Relaxed structures from a DFT study of the (101) twin boundary in C54 TiSi2

They can include metastable forms and reference structures, such as a clean host or a free molecule. Learned potentials proposed many of the starting structures, and made any amorphous part.

One form of the boundary (56 Si and 28 Ti atoms), relaxed in r2SCAN:
84
Lattice="8.228 0 0 0 4.885 0 0 0 28.9399" pbc="T T T"
Ti 1.037 1.695 0.477
Si 3.826 1.692 0.537
Si 0.288 4.134 0.537
Ti 3.077 4.137 0.477
Si 6.468 1.704 0.567
Si 5.874 4.146 0.567
Si 2.352 0.509 2.594
Ti 5.144 0.537 2.63
Si 7.923 0.539 2.629
Si 1.762 2.952 2.594
Si 4.419 2.981 2.629
Ti 7.198 2.979 2.63
Si 0.31 1.801 4.698
Ti 3.087 1.799 4.674
Si 5.867 1.818 4.706
Ti 1.027 4.241 4.674
Si 3.804 4.243 4.698
Si 6.475 4.26 4.706
Si 1.753 0.625 6.76
Si 4.424 0.642 6.768
Ti 7.201 0.644 6.792
Si 2.361 3.067 6.76
Ti 5.141 3.086 6.792
Si 7.918 3.084 6.768
Ti 1.03 1.906 8.836
Si 3.809 1.904 8.837
Si 0.305 4.346 8.837
Ti 3.084 4.348 8.836
Si 6.466 1.933 8.872
Si 5.876 4.376 8.872
Si 2.354 0.739 10.899
Si 7.94 0.751 10.929
Si 1.76 3.181 10.899
Si 4.402 3.193 10.929
Ti 5.151 0.748 10.989
Ti 7.191 3.191 10.989
Si 0.41 2.016 12.968
Ti 3.067 2.017 12.968
Si 5.771 2.224 12.968
Ti 1.047 4.46 12.968
Si 3.704 4.458 12.968
Si 6.571 4.667 12.968
Ti 5.151 0.748 14.947
Ti 7.191 3.191 14.947
Si 2.354 0.739 15.037
Si 7.94 0.751 15.007
Si 1.76 3.181 15.037
Si 4.402 3.193 15.007
Ti 1.03 1.906 17.1
Si 3.809 1.904 17.099
Si 6.466 1.933 17.064
Si 0.305 4.346 17.099
Ti 3.084 4.348 17.1
Si 5.876 4.376 17.064
Ti 7.201 0.644 19.144
Ti 5.141 3.086 19.144
Si 1.753 0.625 19.176
Si 4.424 0.642 19.168
Si 2.361 3.067 19.176
Si 7.918 3.084 19.168
Si 0.31 1.801 21.238
Si 5.867 1.818 21.23
Si 3.804 4.243 21.238
Si 6.475 4.26 21.23
Ti 3.087 1.799 21.262
Ti 1.027 4.241 21.262
Si 2.352 0.509 23.342
Ti 5.144 0.537 23.306
Si 7.923 0.539 23.307
Si 1.762 2.952 23.342
Si 4.419 2.981 23.307
Ti 7.198 2.979 23.306
Si 3.826 1.692 25.399
Si 6.468 1.704 25.369
Si 0.288 4.134 25.399
Si 5.874 4.146 25.369
Ti 1.037 1.695 25.459
Ti 3.077 4.137 25.459
Si 1.657 0.218 27.438
Si 4.524 0.427 27.438
Ti 7.181 0.425 27.438
Si 2.457 2.661 27.438
Ti 5.161 2.868 27.438
Si 7.818 2.869 27.438

The boundary's supercell (112 Si and 56 Ti atoms), relaxed in r2SCAN:
168
Lattice="8.228 4.885 0 -8.228 4.885 0 0 0 28.9399" pbc="T T T"
Ti 1.04 1.691 0.479
Ti -5.15 4.134 0.478
Si 0.29 4.132 0.538
Ti 3.078 4.133 0.479
Si -4.401 6.574 0.538
Ti 1.04 6.576 0.479
Si 3.827 6.575 0.538
Si 0.291 9.017 0.537
Si -1.757 1.701 0.567
Si -2.354 4.143 0.567
Si 5.874 4.143 0.567
Si -1.756 6.586 0.567
Si -0.305 0.537 2.63
Si 1.762 2.947 2.596
Si -3.806 2.979 2.631
Ti -1.029 2.976 2.631
Si 4.423 2.979 2.631
Si -5.873 5.39 2.595
Ti -3.082 5.419 2.63
Si -0.305 5.422 2.631
Si 2.356 5.39 2.596
Ti 5.146 5.419 2.631
Si 1.762 7.832 2.595
Ti -1.028 7.861 2.631
Si -2.361 1.817 4.706
Si 0.31 1.799 4.697
Si -4.423 4.241 4.697
Ti 1.031 4.24 4.674
Si 3.805 4.241 4.697
Si -1.751 4.259 4.705
Si 6.477 4.259 4.705
Ti -5.143 6.682 4.674
Si -2.36 6.701 4.705
Si 0.31 6.684 4.697
Ti 3.085 6.682 4.674
Ti 1.031 9.125 4.673
Ti -1.029 0.644 6.792
Ti -3.084 3.086 6.792
Si -0.309 3.084 6.768
Si 2.362 3.066 6.76
Ti 5.144 3.086 6.791
Si -6.475 5.509 6.76
Si -3.804 5.527 6.768
Ti -1.029 5.529 6.792
Si 1.752 5.509 6.76
Si 4.424 5.527 6.769
Si -0.31 7.969 6.768
Si 2.362 7.951 6.76
Ti 1.03 1.907 8.835
Ti -5.144 4.349 8.835
Si 0.306 4.347 8.835
Ti 3.083 4.349 8.835
Si -4.421 6.789 8.835
Ti 1.03 6.792 8.835
Si 3.807 6.789 8.835
Si 0.307 9.232 8.835
Si -1.76 1.936 8.871
Si -2.355 4.379 8.871
Si 5.873 4.379 8.87
Si -1.76 6.821 8.87
Si -0.29 0.752 10.927
Si -3.827 3.194 10.928
Si 1.756 3.183 10.899
Si 4.401 3.195 10.928
Si -5.873 5.626 10.899
Si -0.29 5.637 10.927
Si 2.355 5.626 10.899
Si 1.757 8.069 10.898
Ti -1.04 3.193 10.987
Ti -3.077 5.636 10.987
Ti 5.151 5.635 10.987
Ti -1.039 8.078 10.987
Si 0.408 2.019 12.967
Ti 3.066 2.022 12.968
Si -2.457 2.226 12.968
Ti -7.183 4.464 12.967
Si -4.525 4.462 12.968
Ti 1.044 4.464 12.968
Si 3.703 4.461 12.968
Si -1.66 4.67 12.968
Si 6.569 4.668 12.968
Si 0.408 6.904 12.968
Ti 3.067 6.906 12.968
Si -2.46 7.113 12.968
Ti -1.04 3.194 14.949
Ti -3.078 5.637 14.949
Ti 5.15 5.636 14.948
Ti -1.04 8.079 14.949
Si -0.291 0.753 15.007
Si -3.827 3.195 15.008
Si 1.756 3.184 15.036
Si 4.401 3.196 15.008
Si -5.874 5.627 15.037
Si -0.29 5.638 15.008
Si 2.354 5.627 15.037
Si 1.757 8.069 15.037
Si -1.762 1.938 17.065
Ti 1.028 1.909 17.101
Si 0.305 4.348 17.101
Ti -5.146 4.351 17.101
Si -2.356 4.38 17.066
Ti 3.082 4.351 17.1
Si 5.873 4.38 17.065
Si -4.423 6.791 17.101
Si -1.762 6.823 17.066
Ti 1.029 6.794 17.1
Si 3.806 6.791 17.101
Si 0.305 9.233 17.1
Ti -1.031 0.645 19.143
Ti -3.085 3.088 19.144
Ti 5.143 3.088 19.144
Ti -1.031 5.53 19.144
Si -0.31 3.086 19.167
Si 2.36 3.069 19.175
Si -6.477 5.511 19.175
Si -3.805 5.529 19.167
Si 1.751 5.511 19.175
Si 4.423 5.529 19.167
Si -0.31 7.971 19.167
Si 2.361 7.953 19.176
Si -2.362 1.819 21.23
Si 0.31 1.801 21.238
Si -4.424 4.243 21.239
Si 3.804 4.243 21.238
Si -1.752 4.261 21.23
Si 6.475 4.261 21.23
Si -2.362 6.704 21.23
Si 0.309 6.686 21.238
Ti 1.029 4.241 21.262
Ti -5.144 6.684 21.261
Ti 3.084 6.684 21.262
Ti 1.029 9.126 21.262
Si -0.307 0.538 23.305
Si 1.76 2.949 23.34
Si -3.807 2.981 23.305
Ti -1.03 2.978 23.305
Si 4.421 2.981 23.305
Si -5.873 5.391 23.34
Ti -3.083 5.421 23.305
Si -0.306 5.423 23.305
Si 2.355 5.391 23.34
Ti 5.144 5.421 23.305
Si 1.76 7.834 23.341
Ti -1.03 7.863 23.305
Si -1.757 1.701 25.368
Si -2.355 4.144 25.369
Si 0.29 4.133 25.397
Si 5.873 4.144 25.369
Si -4.401 6.575 25.398
Si -1.756 6.587 25.369
Si 3.827 6.576 25.398
Si 0.29 9.018 25.397
Ti 1.039 1.692 25.456
Ti -5.151 4.135 25.457
Ti 3.077 4.134 25.457
Ti 1.04 6.577 25.457
Si 2.46 2.657 27.438
Ti -3.067 2.864 27.437
Si -0.408 2.866 27.438
Si -6.569 5.102 27.438
Si 1.66 5.1 27.438
Si -3.703 5.309 27.438
Ti -1.044 5.306 27.437
Si 4.525 5.308 27.438
Ti 7.183 5.306 27.437
Si 2.457 7.544 27.438
Ti -3.066 7.748 27.438
Si -0.408 7.751 27.437

The cleaved cell (56 Si and 28 Ti atoms, net moment 0.5 μB), relaxed in r2SCAN:
84
Lattice="8.228 0 0 0 4.885 0 0 0 41.9399" pbc="T T F"
Ti 5.187 0.721 7.532
Si 7.771 0.73 7.533
Si 2.645 1.185 7.527
Si 4.574 3.173 7.533
Ti 7.158 3.163 7.532
Si 1.472 3.628 7.527
Ti 1.029 1.907 9.477
Ti 3.088 4.35 9.477
Si 3.852 1.901 9.609
Si 6.46 1.876 9.586
Si 0.266 4.343 9.609
Si 5.885 4.318 9.586
Si 1.75 0.649 11.615
Si 2.367 3.092 11.615
Si 4.41 0.606 11.666
Ti 7.201 0.609 11.657
Si 7.935 3.048 11.666
Ti 5.144 3.052 11.657
Si 0.318 1.787 13.728
Ti 3.09 1.79 13.719
Si 5.864 1.787 13.727
Ti 1.028 4.232 13.719
Si 3.8 4.229 13.728
Si 6.481 4.229 13.727
Si 2.36 0.5 15.812
Ti 5.142 0.514 15.798
Si 7.921 0.516 15.79
Si 1.758 2.943 15.812
Si 4.425 2.959 15.79
Ti 7.203 2.957 15.798
Ti 1.039 1.684 17.934
Si 3.825 1.68 17.888
Si 6.474 1.688 17.861
Si 0.292 4.122 17.888
Ti 3.078 4.126 17.934
Si 5.872 4.131 17.861
Si 1.663 0.216 19.926
Si 4.523 0.412 19.931
Ti 7.187 0.411 19.931
Si 2.454 2.659 19.926
Ti 5.158 2.854 19.931
Si 7.822 2.855 19.931
Ti 1.041 1.681 21.916
Ti 3.077 4.123 21.916
Si 3.828 1.678 21.973
Si 6.472 1.689 22.003
Si 0.289 4.121 21.973
Si 5.873 4.132 22.003
Si 2.36 0.492 24.035
Si 1.757 2.935 24.035
Ti 5.145 0.521 24.07
Si 7.919 0.522 24.07
Si 4.426 2.965 24.07
Ti 7.2 2.963 24.07
Si 0.314 1.782 26.141
Ti 3.089 1.78 26.116
Ti 1.028 4.223 26.116
Si 3.804 4.225 26.141
Si 5.865 1.803 26.15
Si 6.48 4.246 26.15
Si 1.75 0.605 28.202
Si 4.432 0.623 28.209
Ti 7.204 0.627 28.242
Si 2.367 3.048 28.202
Ti 5.142 3.07 28.242
Si 7.913 3.065 28.209
Ti 1.032 1.879 30.279
Si 3.821 1.875 30.275
Si 6.482 1.929 30.337
Si 0.297 4.317 30.275
Ti 3.085 4.321 30.279
Si 5.864 4.371 30.337
Si 7.969 0.736 32.328
Si 4.377 3.178 32.328
Si 2.347 0.704 32.353
Si 1.771 3.146 32.353
Ti 5.142 0.743 32.474
Ti 7.204 3.185 32.474
Si 6.766 0.038 34.413
Si 0.462 2.004 34.413
Ti 3.043 1.994 34.41
Si 5.58 2.48 34.413
Ti 1.074 4.436 34.41
Si 3.656 4.447 34.413

The cleaved cell (56 Si and 28 Ti atoms), relaxed in r2SCAN:
84
Lattice="8.228 0 0 0 4.885 0 0 0 41.9399" pbc="T T F"
Si 2.617 0.394 7.511
Si 1.5 2.837 7.511
Si 7.767 0.784 7.701
Si 4.578 3.227 7.701
Ti 5.193 0.78 7.86
Ti 7.153 3.222 7.86
Ti 3.046 2.019 9.549
Ti 1.071 4.461 9.549
Si 0.422 2.013 9.659
Si 5.759 2.288 9.736
Si 3.696 4.455 9.659
Si 6.587 4.731 9.736
Ti 5.13 0.746 11.599
Ti 7.216 3.188 11.599
Si 2.341 0.739 11.668
Si 7.956 0.744 11.705
Si 1.776 3.182 11.668
Si 4.39 3.187 11.705
Ti 1.031 1.894 13.736
Si 6.47 1.934 13.725
Ti 3.087 4.337 13.736
Si 5.875 4.376 13.725
Si 3.805 1.888 13.765
Si 0.312 4.33 13.765
Si 1.754 0.624 15.824
Si 4.429 0.629 15.832
Ti 7.204 0.634 15.794
Si 2.364 3.066 15.824
Ti 5.142 3.076 15.794
Si 7.916 3.071 15.832
Si 0.314 1.793 17.894
Ti 3.088 1.792 17.911
Si 5.865 1.811 17.886
Ti 1.029 4.235 17.911
Si 3.804 4.235 17.894
Si 6.48 4.254 17.886
Si 2.359 0.504 19.991
Ti 5.146 0.529 19.963
Si 7.92 0.531 19.963
Si 1.759 2.947 19.991
Si 4.426 2.973 19.963
Ti 7.2 2.972 19.963
Si 6.473 1.7 22.032
Si 5.873 4.142 22.032
Ti 1.038 1.694 22.108
Si 3.827 1.691 22.058
Si 0.291 4.133 22.058
Ti 3.079 4.136 22.108
Si 1.664 0.228 24.097
Si 4.523 0.423 24.102
Ti 7.187 0.424 24.108
Si 2.453 2.671 24.097
Ti 5.158 2.866 24.108
Si 7.823 2.865 24.102
Ti 1.04 1.686 26.089
Si 3.824 1.683 26.147
Si 0.294 4.126 26.147
Ti 3.077 4.128 26.089
Si 6.475 1.703 26.184
Si 5.871 4.146 26.184
Si 2.361 0.49 28.203
Si 7.917 0.529 28.236
Si 1.757 2.932 28.203
Si 4.428 2.971 28.236
Ti 5.145 0.532 28.262
Ti 7.2 2.975 28.262
Si 0.298 1.777 30.292
Ti 3.085 1.779 30.276
Ti 1.033 4.221 30.276
Si 3.819 4.22 30.292
Si 5.862 1.841 30.351
Si 6.483 4.284 30.351
Si 4.378 0.642 32.341
Si 7.968 3.085 32.341
Si 1.774 0.601 32.356
Si 2.343 3.044 32.356
Ti 7.202 0.65 32.484
Ti 5.144 3.093 32.484
Ti 1.071 1.895 34.412
Si 3.655 1.905 34.422
Si 6.762 2.374 34.429
Si 0.463 4.347 34.422
Ti 3.046 4.338 34.412
Si 5.584 4.816 34.429
